Relaxed structures from a DFT study of an O vacancy holding one H in amorphous In-Ga-Zn oxide (In:Ga:Zn = 2:1:3)

They can include metastable forms and reference structures, such as a clean host or a free molecule. Learned potentials proposed many of the starting structures, and made any amorphous part.

A periodic cell (Ga12HIn24O89Zn36, charge +1), relaxed in r2SCAN:
162
Lattice="12.6289 0 0 0 12.6289 0 0 0 12.6289" pbc="T T T"
O 4.568 1.082 0.097
O 8.347 2.691 0.181
Zn 4.35 5.508 0.448
O 8.412 10.476 0.477
Zn 11.756 11.906 0.521
O 10.282 4.982 0.586
O 5.629 4.106 0.656
O 0.221 6.926 0.693
O 0.596 3.671 0.84
O 7.662 7.303 0.835
O 0.624 0.537 0.887
In 6.561 11.395 1.036
Zn 11.803 8.686 1.078
Zn 9.032 1.241 1.201
Zn 9.011 6.109 1.649
Zn 1.383 2.189 1.809
In 1.419 5.555 1.805
O 2.003 10.189 1.773
In 11.408 3.673 1.904
Zn 4.488 1.107 1.994
H 9.96 9.363 1.966
Zn 1.662 12.055 2.108
O 4.967 6.181 2.25
Ga 9.253 10.853 2.201
O 10.836 11.8 2.249
O 6.216 2.103 2.286
In 6.019 7.889 2.268
O 8.12 12.466 2.283
Ga 6.201 4.023 2.406
O 6.76 9.786 2.462
O 10.021 2.281 2.677
O 5.375 12.1 2.732
O 2.748 1.168 2.783
O 7.91 4.741 2.852
O 12.115 8.72 2.971
O 2.547 4.188 3.08
O 12.373 5.087 3.126
O 2.234 7.055 3.124
Ga 2.412 8.889 3.054
O 4.259 9.06 3.232
O 0.064 2.344 3.279
O 9.772 7.006 3.309
In 11.406 0.717 3.485
Zn 11.808 6.85 3.579
O 0.499 12.047 3.696
In 6.796 0.756 3.84
Ga 4.699 10.762 3.799
Zn 10.354 8.858 3.917
Zn 9.03 3.35 3.972
O 5.139 4.096 3.969
In 3.809 5.806 4.028
Zn 3.763 2.67 4.077
O 9.005 10.283 4.113
Ga 7.355 9.542 4.198
O 7.005 7.736 4.253
Zn 0.005 10.254 4.263
In 0.968 3.914 4.533
In 8.296 6.103 4.502
O 1.651 9.304 4.731
O 3.319 11.565 4.662
In 1.898 0.481 4.802
O 7.673 2.426 5.019
O 5.068 1.481 5.079
O 5.929 10.195 5.201
O 9.725 4.665 5.317
O 2.277 2.411 5.434
O 10.838 0.427 5.473
O 12.164 6.776 5.452
O 7.807 12.366 5.494
Zn 6.061 3.569 5.62
O 2.227 5.472 5.605
O 11.255 9.774 5.571
Zn 9.903 11.278 5.707
In 1.475 7.478 5.804
O 4.678 6.487 5.914
O 12.22 3.3 6.019
O 7.158 5.171 5.964
Zn 5.084 8.467 6.056
Zn 11.456 5.147 6.155
In 2.654 10.628 6.417
Ga 8.068 1.299 6.458
O 1.188 12.116 6.521
Ga 11.287 1.812 6.647
O 3.319 8.717 6.743
Zn 8.71 4.485 6.982
In 6.761 11.168 7.008
In 4.602 1.236 7.104
Zn 6.404 6.534 7.072
O 9.546 2.053 7.233
O 8.896 10.475 7.212
Zn 1.458 2.558 7.28
O 4.98 3.491 7.308
In 3.577 5.216 7.344
Zn 11.846 9.109 7.34
O 4.589 11.604 7.319
O 6.689 8.534 7.368
O 6.716 0.884 7.709
O 0.834 8.001 7.745
Zn 8.724 8.576 7.697
O 8.73 6.545 7.832
O 12.441 1.644 8.126
O 11.61 5.371 8.084
O 2.876 1.445 8.212
O 1.891 4.213 8.243
O 8.117 3.888 8.647
In 0.592 12.193 8.556
O 10.531 8.29 8.679
Zn 2.676 8.578 8.655
O 2.229 10.718 8.681
O 11.745 10.653 8.686
O 5.79 5.937 8.806
Ga 10.35 6.454 8.79
In 0.813 6.072 8.94
Zn 9.699 11.103 8.88
O 2.905 6.627 8.962
Ga 4.02 11.097 9.041
Zn 8.963 2.246 9.12
O 6.93 10.903 9.086
In 6.077 3.823 9.254
Zn 6.346 9.027 9.313
Zn 2.987 2.857 9.546
Zn 7.729 6.188 9.552
O 4.433 9.353 9.605
O 9.264 0.305 9.683
Zn 12.424 3.084 9.716
In 6.742 0.164 9.882
O 4.621 12.445 10.105
Zn 4.293 6.046 10.199
O 6.726 2.17 10.334
O 4.247 4.069 10.283
O 10.537 2.711 10.409
O 12.399 0.11 10.481
O 9.885 5.838 10.478
O 0.155 7.528 10.493
O 7.419 7.947 10.536
In 11.57 9.31 10.462
O 0.144 4.835 10.625
Ga 10.763 0.879 10.722
O 1.484 2.417 10.749
O 9.654 10.265 10.664
O 7.299 4.939 11.031
In 9.146 4.065 11.508
Zn 1.236 0.744 11.65
Zn 4.444 8.937 11.586
Zn 8.875 11.776 11.682
Zn 1.547 4.039 11.77
In 11.527 6.196 11.795
O 4.873 7.016 11.809
O 2.531 8.826 11.774
Zn 1.609 7.213 11.882
O 2.394 11.798 11.874
Ga 4.2 12.138 11.867
O 7.121 0.035 12.013
Zn 6.71 6.46 11.99
In 8.685 8.743 11.987
O 10.617 8.101 12.225
O 10.275 0.365 12.43
In 6.334 2.275 12.411
O 12.471 10.189 12.397
Ga 1.712 10.22 12.539
O 4.994 10.581 12.513
O 2.506 5.547 12.557

A periodic cell (Ga12HIn24O89Zn36, charge +1), relaxed in HSE06:
162
Lattice="12.6289 0 0 0 12.6289 0 0 0 12.6289" pbc="T T T"
O 4.582 1.067 0.104
O 8.333 2.675 0.148
Zn 4.355 5.527 0.461
O 8.414 10.483 0.486
Zn 11.755 11.906 0.525
O 10.283 4.967 0.581
O 5.619 4.101 0.67
O 0.211 6.9 0.685
O 7.666 7.309 0.841
O 0.636 0.521 0.877
O 0.594 3.663 0.85
In 6.565 11.394 1.037
Zn 11.831 8.672 1.063
Zn 9.032 1.254 1.203
Zn 9.011 6.103 1.648
Zn 1.372 2.168 1.812
In 1.415 5.546 1.808
O 2.003 10.178 1.774
In 11.414 3.675 1.903
Zn 4.492 1.088 1.995
H 9.919 9.37 1.989
Zn 1.661 12.044 2.115
Ga 9.241 10.882 2.211
O 10.825 11.822 2.248
O 6.202 2.108 2.309
O 4.98 6.197 2.265
In 6.043 7.886 2.287
O 8.106 12.479 2.282
Ga 6.19 4.022 2.415
O 6.759 9.787 2.464
O 10.027 2.299 2.676
O 5.386 12.092 2.742
O 2.753 1.165 2.79
O 7.897 4.743 2.857
O 12.104 8.71 2.959
O 2.534 4.193 3.094
O 12.375 5.079 3.119
O 2.255 7.048 3.09
Ga 2.432 8.878 3.051
O 4.271 9.064 3.233
O 0.052 2.338 3.269
O 9.769 6.996 3.308
In 11.411 0.717 3.482
Zn 11.795 6.841 3.585
O 0.5 12.042 3.699
In 6.778 0.767 3.849
Ga 4.705 10.759 3.805
Zn 10.336 8.871 3.868
Zn 9.024 3.354 3.982
O 5.12 4.104 3.97
In 3.8 5.808 4.023
Zn 3.748 2.672 4.09
O 8.998 10.305 4.121
O 7.034 7.752 4.249
Ga 7.354 9.56 4.197
Zn 0.017 10.229 4.259
In 0.958 3.904 4.525
In 8.293 6.103 4.491
O 1.661 9.275 4.721
O 3.319 11.553 4.662
In 1.903 0.463 4.797
O 7.66 2.434 5.027
O 5.054 1.482 5.085
O 5.933 10.196 5.208
O 9.704 4.681 5.326
O 2.244 2.392 5.42
O 12.175 6.763 5.446
O 10.856 0.415 5.455
O 7.766 12.384 5.496
Zn 6.056 3.598 5.617
O 2.22 5.481 5.595
O 11.262 9.758 5.564
Zn 9.929 11.259 5.712
In 1.463 7.473 5.805
O 4.654 6.495 5.916
O 12.197 3.302 5.987
O 7.149 5.206 5.951
Zn 5.083 8.477 6.063
Zn 11.446 5.145 6.159
In 2.671 10.642 6.424
Ga 8.055 1.309 6.458
O 1.205 12.111 6.522
Ga 11.301 1.803 6.625
O 3.32 8.742 6.742
Zn 8.679 4.537 6.998
In 6.764 11.188 7.008
In 4.627 1.248 7.104
Zn 6.368 6.53 7.08
O 9.563 2.004 7.213
O 8.894 10.485 7.214
Zn 1.482 2.532 7.28
O 4.974 3.525 7.301
In 3.546 5.201 7.323
Zn 11.845 9.1 7.344
O 4.598 11.61 7.323
O 6.694 8.525 7.378
O 6.713 0.901 7.716
O 0.839 7.99 7.738
Zn 8.718 8.573 7.695
O 8.743 6.528 7.856
O 12.459 1.627 8.094
O 11.622 5.395 8.084
O 2.923 1.462 8.203
O 1.878 4.208 8.231
In 0.576 12.173 8.541
O 8.096 3.828 8.626
Zn 2.684 8.571 8.638
O 10.522 8.292 8.678
O 11.747 10.64 8.7
O 2.23 10.733 8.676
O 5.831 5.945 8.832
Ga 10.361 6.459 8.802
In 0.817 6.07 8.94
O 2.907 6.612 8.936
Zn 9.691 11.1 8.893
Ga 4.018 11.098 9.037
Zn 9.021 2.236 9.086
O 6.934 10.931 9.075
In 6.082 3.832 9.255
Zn 6.351 9.052 9.316
Zn 2.995 2.864 9.547
Zn 7.733 6.219 9.571
O 4.433 9.36 9.608
O 9.275 0.306 9.693
Zn 12.447 3.077 9.726
In 6.72 0.178 9.888
O 4.619 12.424 10.115
Zn 4.306 6.052 10.178
O 6.633 2.166 10.349
O 4.254 4.085 10.263
O 10.549 2.708 10.409
O 12.407 0.131 10.455
O 9.907 5.82 10.479
O 0.143 7.529 10.49
In 11.56 9.3 10.466
O 0.157 4.846 10.625
O 7.43 7.978 10.559
Ga 10.768 0.876 10.725
O 9.662 10.258 10.677
O 1.497 2.42 10.755
O 7.329 4.951 11.038
In 9.152 4.061 11.512
Zn 1.246 0.729 11.635
Zn 4.432 8.935 11.59
Zn 8.871 11.781 11.681
Zn 1.539 4.041 11.784
In 11.526 6.191 11.791
O 4.877 7.011 11.804
O 2.523 8.817 11.79
Zn 1.601 7.204 11.889
O 2.408 11.789 11.883
Ga 4.212 12.127 11.874
O 7.112 0.015 12.002
Zn 6.718 6.478 11.986
In 8.694 8.755 12.01
O 10.613 8.094 12.226
O 10.278 0.363 12.425
In 6.315 2.288 12.41
O 12.477 10.186 12.393
Ga 1.715 10.219 12.542
O 5.002 10.577 12.526
O 2.505 5.545 12.58
